Relaxed structures: I-42d ZnSnSb2(110) on F-43m ScPdSb(110)

1 cell of ZnSnSb2(110) on 2 of ScPdSb(110), with [1-11] along [1-1-2]; the film is strained by +0.7% and +0.3% in the plane and −0.2% along its normal. The learned potential PET-MAD placed the film on the substrate, for up to three pairs of terminations. DFT then relaxed up to 6 Å on each side of the interface, with the rest of the substrate held and the rest of the film rigid, and the same atoms of each slab alone.

The strained slab of I-42d ZnSnSb2(110) alone (20 Sb, 10 Sn and 10 Zn atoms), relaxed in r2SCAN+rVV10:
40
Lattice="4.4745 6.3279 0 -4.4745 6.3279 0 0 0 33.6" pbc="T T F"
Sb -2.157 6.212 6.56
Sb 2.171 6.278 6.633
Sn 0.083 1.251 7.362
Zn -0.059 7.528 7.371
Zn -2.271 4.972 8.911
Sb 0.142 9.613 8.931
Sn 2.246 4.827 9.049
Sb -0.163 3.344 9.189
Sb -2.336 6.433 11.117
Zn -0.003 1.665 11.269
Sn 0.013 8.027 11.255
Sb 2.35 6.425 11.373
Sb 0.124 3.28 13.346
Sn -2.232 4.853 13.466
Zn 2.244 4.855 13.467
Sb -0.112 9.607 13.581
Sb 2.124 6.443 15.567
Sn 0.005 1.689 15.682
Zn 0.005 8.017 15.683
Sb -2.114 6.443 15.802
Sb 0.124 9.608 17.784
Zn -2.23 4.855 17.905
Sn 2.243 4.853 17.904
Sb -0.112 3.279 18.02
Sb -2.35 6.443 20.005
Zn 0.005 1.689 20.121
Sn 0.005 8.017 20.12
Sb 2.361 6.443 20.24
Sb 0.124 3.28 22.222
Sn -2.232 4.853 22.343
Zn 2.244 4.855 22.343
Sb -0.111 9.598 22.474
Sb 2.09 6.496 24.404
Sn 0.003 1.681 24.565
Sb -2.101 6.466 24.661
Zn -0.006 8.124 24.694
Zn -2.322 4.397 26.242
Sn 2.297 4.431 26.256
Sb -0.081 3.126 26.997
Sb 0.064 9.375 27.032
